Relaxed structures: VHI

Hydrostatic pressure was applied to VHI. The atoms and the lattice relaxed at each pressure.

VHI (P63/mmc), at 6 GPa, spin-polarized, relaxed in PBE (GPAW):
{"group": "P6_3/mmc", "cell": {"a": 4.601, "c": 6.848}, "sites": [["H", "2a", 0, 0, 0], ["I", "2d", "1/3", "2/3", 0.75], ["V", "2b", 0, 0, 0.25]]}
